Relaxed structures from a DFT study of a free-standing (111) film of 5 cation layers cut from polar orthorhombic (Pca21) ZrO2; polar axis c, at +3% biaxial strain, with 1 × (OH⁻ added on the positive face and H⁺ added on the negative face) per 49 Å² cell

They can include metastable forms, forms that only their symmetry keeps from distorting, and reference structures, such as a clean host or a free molecule. Many lattices were held, and may come from another functional. Learned potentials proposed many of the starting structures, and made any amorphous part.

A film (2 H, 41 O and 20 Zr atoms), relaxed in r2SCAN+rVV10:
63
Lattice="7.3902 0 0 3.6788 6.5691 0 0 0 29.7" pbc="T T F"
H 9.05 3.921 6.995
O 8.439 3.457 7.577
O 1.025 0.176 8.207
O 9.161 6.026 8.249
O 3.72 2.404 8.36
Zr 1.796 1.864 8.94
Zr 3.601 5.313 9.09
Zr 5.293 1.404 9.161
O 7.02 2.603 9.31
Zr 7.617 4.683 9.266
O 3.637 0.144 9.849
O 5.386 4.653 9.91
O 9.446 3.915 9.967
O 6.688 0.09 10.404
O 1.728 1.498 11.041
O 4.791 2.096 11.084
O 7.525 4.66 11.44
Zr 3.643 0.43 11.881
Zr 5.584 3.813 11.853
Zr 9.24 3.444 12.041
O 3.582 4.613 12.135
Zr 7.532 0.278 12.214
O 7.308 2.307 12.715
O 5.688 5.957 12.759
O 5.414 0.115 12.886
O 3.035 2.06 13.175
O 5.433 3.565 13.984
O 8.611 4.151 13.975
O 0.137 0.184 14.385
Zr 7.328 2.53 14.785
Zr 9.271 5.873 14.818
Zr 5.505 5.506 14.914
O 3.56 0.085 15.011
Zr 3.796 2.307 15.03
O 5.665 1.476 15.646
O 3.591 4.365 15.598
O 1.718 2.149 15.746
O 6.787 4.162 16.051
O 9.148 5.661 16.93
O 4.927 6.158 16.871
O 3.805 2.258 17.254
Zr 1.905 1.334 17.688
Zr 3.623 4.589 17.655
Zr 5.493 1.067 17.857
O 7.261 2.142 17.868
Zr 7.499 4.413 17.918
O 9.342 3.549 18.521
O 7.258 6.425 18.485
O 5.428 4.126 18.614
O 10.527 6.225 18.976
O 1.796 1.214 19.763
O 4.882 1.686 19.775
O 7.521 4.396 20.167
Zr 5.55 3.523 20.539
Zr 3.615 0.028 20.616
Zr 1.72 3.034 20.614
Zr 7.291 0.003 20.867
O 3.504 4.012 20.856
O 7.195 2.091 21.291
O 5.471 5.606 21.255
O 9.082 6.238 21.522
O 2.841 1.594 21.969
H 3.369 1.915 22.705

A film (2 H, 41 O and 20 Zr atoms), relaxed in r2SCAN+rVV10:
63
Lattice="7.3902 0 0 3.6788 6.5691 0 0 0 29.7" pbc="T T F"
H 6.21 5.532 6.985
O 6.689 4.788 7.365
O 1.041 0.146 8.197
O 3.746 2.334 8.325
O 9.189 6.072 8.271
O 7.188 2.561 9.039
Zr 3.591 5.285 9.048
Zr 5.381 1.416 9.105
Zr 1.936 1.694 9.086
Zr 7.481 4.725 9.154
O 3.548 0.2 9.844
O 9.406 3.837 9.789
O 5.348 4.613 9.973
O 6.74 0.094 10.388
O 1.731 1.495 11.117
O 4.876 2.07 11.053
O 7.52 4.666 11.447
Zr 3.657 0.434 11.895
Zr 5.583 3.808 11.878
Zr 9.208 3.482 12.004
O 3.544 4.603 12.115
Zr 7.515 0.263 12.225
O 7.296 2.305 12.723
O 5.677 5.958 12.769
O 5.419 0.102 12.891
O 3.075 2.077 13.158
O 5.425 3.577 14.006
O 8.62 4.142 13.969
O 0.128 0.174 14.399
Zr 7.329 2.53 14.79
Zr 9.268 5.861 14.834
Zr 5.505 5.513 14.925
O 3.563 0.085 15.005
Zr 3.793 2.312 15.026
O 5.662 1.479 15.65
O 3.582 4.366 15.611
O 1.719 2.138 15.744
O 6.804 4.169 16.055
O 9.148 5.667 16.942
O 4.933 6.157 16.883
O 3.804 2.258 17.262
Zr 1.907 1.336 17.697
Zr 3.625 4.59 17.664
Zr 5.492 1.073 17.864
O 7.263 2.143 17.872
Zr 7.499 4.415 17.926
O 9.342 3.551 18.528
O 7.258 6.426 18.495
O 5.429 4.123 18.62
O 10.528 6.227 18.984
O 1.797 1.217 19.771
O 4.884 1.687 19.785
O 7.523 4.397 20.176
Zr 5.552 3.523 20.547
Zr 3.617 0.028 20.625
Zr 1.722 3.036 20.623
Zr 7.292 0.006 20.874
O 3.506 4.012 20.868
O 7.196 2.093 21.299
O 5.472 5.607 21.26
O 9.084 6.238 21.531
O 2.84 1.593 21.978
H 3.366 1.914 22.715
